Relaxed structures from a DFT study of gaseous Mg(NH2)(OtBu); name: amido(tert-butoxo)magnesium

They can include metastable forms and fragments. An ion may have rearranged or come apart. Learned potentials proposed many of the starting structures.

The neutral form of Mg(NH2)(OtBu) (4 C, 11 H, 1 Mg, 1 N and 1 O atoms, singlet), relaxed in ωB97X-D3(BJ):
18
pbc="F F F"
Mg 1.797 1.584 -0.051
N 3.195 2.849 -0.079
H 4.123 2.71 -0.453
H 3.158 3.793 0.278
C -0.281 -1.57 1.089
C -0.57 -0.515 0.011
C -1.87 0.23 0.345
C -0.693 -1.19 -1.362
O 0.484 0.402 -0.024
H -1.089 -2.317 1.154
H -0.176 -1.085 2.073
H 0.66 -2.094 0.86
H -1.779 0.729 1.323
H -2.734 -0.455 0.384
H -2.071 0.998 -0.418
H -1.515 -1.924 -1.383
H 0.245 -1.712 -1.61
H -0.884 -0.433 -2.138

The cation of Mg(NH2)(OtBu) (4 C, 11 H, 1 Mg, 1 N and 1 O atoms, charge +1, doublet), relaxed in ωB97X-D3(BJ):
18
pbc="F F F"
Mg -1.17 -1.392 -0.125
N -2.31 -3.028 0.536
H -2.965 -3.564 -0.044
H -2.327 -3.444 1.474
C -0.101 2.069 -0.322
C 0.383 0.62 -0.389
C 0.356 0.001 1.037
C 1.801 0.533 -0.953
O -0.5 -0.134 -1.216
H -1.121 2.122 0.094
H -0.131 2.485 -1.339
H 0.563 2.694 0.294
H 1.005 0.5 1.771
H -0.667 0.069 1.485
H 0.721 -1.057 1.022
H 1.803 0.923 -1.981
H 2.143 -0.515 -0.99
H 2.517 1.117 -0.354

The anion of Mg(NH2)(OtBu) (4 C, 11 H, 1 Mg, 1 N and 1 O atoms, charge -1, doublet), relaxed in ωB97X-D3(BJ):
18
pbc="F F F"
Mg 1.967 -0.397 1.678
N 2.572 -1.916 0.596
H 2.153 -2.271 -0.256
H 3.374 -2.5 0.798
C -1.153 -0.844 0.125
C -0.441 0.525 0.122
C -1.495 1.641 0.265
C 0.301 0.702 -1.22
O 0.452 0.608 1.18
H -1.882 -0.942 -0.701
H -1.685 -0.979 1.081
H -0.408 -1.652 0.036
H -0.993 2.622 0.273
H -2.237 1.627 -0.554
H -2.024 1.526 1.225
H -0.382 0.654 -2.089
H 1.067 -0.083 -1.329
H 0.814 1.678 -1.23
